Relaxed surfaces of Y3AlC3 (Pmma)

Miller indices refer to the conventional cell with roughly a = 7.1 Å, b = 3.6 Å, c = 10.0 Å. A slab's termination, or an adsorbate's site, needn't be the most stable one. Unless it was free, the lattice is the bulk crystal's, which may come from another functional.

A (210) slab (10 Al, 30 C and 30 Y atoms), relaxed in r2SCAN+rVV10:
70
Lattice="9.9598 0 0 0 10.0145 0 0 0 25.403" pbc="T T F"
C 0.682 1.093 7.613
C 9.347 1.229 7.591
C 9.278 6.1 7.613
C 0.613 6.236 7.591
Y 3.031 1.316 7.739
Y 6.929 6.323 7.739
Y 6.981 1.113 7.781
Y 0.454 3.666 7.758
C 2.872 3.68 7.78
Al 4.872 3.727 7.792
Y 2.979 6.12 7.781
Al 5.088 8.734 7.792
C 7.088 8.688 7.78
Y 9.506 8.673 7.758
C 9.278 3.782 10.138
C 0.682 8.789 10.138
Al 5.048 1.207 10.205
C 7.061 1.224 10.203
Y 9.551 1.233 10.218
C 0.634 3.703 10.231
Y 6.95 3.685 10.242
Y 2.961 3.783 10.245
Y 0.409 6.24 10.218
C 2.898 6.231 10.203
Al 4.912 6.215 10.205
Y 3.01 8.693 10.242
C 9.326 8.71 10.231
Y 6.998 8.79 10.245
Y 3.004 1.211 12.736
C 9.303 1.235 12.75
C 0.656 1.305 12.653
Y 6.956 1.329 12.667
Al 5.048 3.774 12.701
C 7.058 3.774 12.701
Y 9.528 3.774 12.701
C 0.656 6.242 12.75
Y 6.956 6.218 12.736
Y 3.004 6.336 12.667
C 9.303 6.312 12.653
Y 0.432 8.781 12.701
C 2.902 8.781 12.701
Al 4.912 8.781 12.701
Y 0.409 1.307 15.185
C 2.898 1.316 15.2
Al 4.912 1.332 15.198
C 0.634 3.844 15.172
Y 2.961 3.764 15.158
Y 6.95 3.862 15.161
Al 5.048 6.34 15.198
C 7.061 6.323 15.2
Y 9.551 6.314 15.185
Y 6.998 8.771 15.158
Y 3.01 8.869 15.161
C 9.326 8.852 15.172
C 9.278 3.765 15.265
C 0.682 8.773 15.265
Y 2.979 1.427 17.622
Al 4.872 3.82 17.611
Y 0.454 3.881 17.645
C 2.872 3.867 17.623
Y 6.981 6.435 17.622
Al 5.088 8.828 17.611
C 7.088 8.874 17.623
Y 9.506 8.888 17.645
Y 6.929 1.224 17.663
Y 3.031 6.231 17.663
C 0.613 1.311 17.812
C 9.278 1.447 17.79
C 9.347 6.318 17.812
C 0.682 6.454 17.79

A (210) slab with Al2Y4 beyond the crystal's formula (10 Al, 24 C and 28 Y atoms), relaxed in r2SCAN+rVV10:
62
Lattice="9.9598 0 0 0 10.0145 0 0 0 25.403" pbc="T T F"
C 9.218 8.635 7.597
C 0.595 8.74 7.611
Y 6.906 8.841 7.629
Y 9.451 1.058 7.801
C 7.062 1.221 7.783
Y 6.979 3.648 7.789
Y 0.049 6.332 7.796
Y 2.943 8.774 7.807
Al 4.889 6.293 7.943
Al 5.075 1.183 7.957
C 0.648 1.318 10.132
Al 5.018 3.806 10.088
C 9.287 6.305 10.133
Y 2.98 1.275 10.248
C 7.051 3.765 10.166
Y 9.503 3.76 10.236
C 0.669 6.207 10.173
Y 0.411 8.764 10.218
C 2.886 8.789 10.182
Al 4.919 8.767 10.163
C 9.291 1.217 10.253
Y 6.974 1.31 10.27
Y 6.978 6.244 10.253
Y 2.976 6.333 10.268
Y 6.936 3.87 12.628
Y 3.007 8.888 12.646
Y 0.399 1.316 12.726
C 2.921 1.315 12.694
Al 4.917 1.268 12.711
C 0.663 3.834 12.676
C 9.297 3.786 12.727
C 7.039 6.305 12.709
Y 9.561 6.304 12.677
Al 5.042 6.352 12.692
C 0.654 8.787 12.746
C 9.306 8.848 12.656
Y 3.024 3.75 12.775
Y 6.953 8.746 12.757
Y 6.984 1.286 15.135
Y 2.982 1.376 15.149
Y 2.986 6.31 15.133
C 0.669 6.402 15.15
C 9.29 1.413 15.23
Y 0.456 3.86 15.166
C 2.909 3.854 15.237
Y 6.98 6.344 15.155
C 7.074 8.845 15.221
Al 5.041 8.868 15.24
Y 9.548 8.87 15.185
C 0.673 1.315 15.27
Al 4.942 3.814 15.315
C 9.311 6.302 15.271
Al 4.885 6.437 17.446
Al 5.071 1.326 17.46
Y 9.911 1.288 17.607
Y 2.98 3.972 17.614
C 2.897 6.399 17.62
Y 0.509 6.562 17.602
Y 7.017 8.86 17.595
Y 3.054 8.793 17.774
C 9.365 8.895 17.792
C 0.742 8.999 17.806

A (210) slab with C6Y10 beyond the crystal's formula (6 Al, 24 C and 28 Y atoms), relaxed in r2SCAN+rVV10:
58
Lattice="9.9598 0 0 0 10.0145 0 0 0 25.403" pbc="T T F"
C 0.5 8.734 7.647
Y 6.851 9.176 7.621
C 9.112 8.694 7.678
Y 9.599 1.089 7.825
Y 6.822 3.565 7.806
Y 9.914 6.368 7.797
Y 2.8 8.69 7.824
C 7.318 1.372 7.865
Y 2.992 6.313 10.142
C 2.9 8.77 10.143
C 0.663 1.323 10.158
Y 6.981 1.327 10.208
C 7.005 3.796 10.157
Y 9.477 3.771 10.244
C 0.695 6.203 10.189
Y 7.003 6.288 10.241
C 9.31 6.287 10.159
Y 0.398 8.754 10.247
Al 4.93 8.772 10.171
C 9.309 1.214 10.315
Y 2.994 1.265 10.256
Al 5.014 3.86 10.375
Al 5.032 6.269 12.637
Y 3.013 8.876 12.64
Y 0.395 1.313 12.73
C 2.915 1.303 12.685
Y 2.984 3.746 12.729
C 0.66 3.846 12.671
C 9.3 3.774 12.732
Y 6.976 3.874 12.674
C 7.045 6.316 12.718
Y 9.565 6.307 12.673
C 0.656 8.784 12.747
C 9.304 8.85 12.656
Al 4.928 1.35 12.766
Y 6.947 8.758 12.763
Al 4.946 3.76 15.028
C 0.651 6.406 15.088
Y 6.966 6.355 15.147
C 0.65 1.333 15.244
Y 2.956 1.331 15.162
C 9.265 1.416 15.214
Y 0.483 3.848 15.159
C 2.954 3.824 15.246
Y 2.979 6.293 15.195
C 9.296 6.297 15.245
Al 5.03 8.862 15.232
Y 9.562 8.88 15.156
Y 6.967 1.307 15.261
C 7.06 8.864 15.26
C 2.641 6.248 17.538
Y 0.046 1.252 17.606
Y 3.138 4.055 17.597
Y 0.361 6.531 17.578
Y 7.159 8.944 17.579
C 0.848 8.94 17.725
Y 3.109 8.459 17.782
C 9.46 8.9 17.756
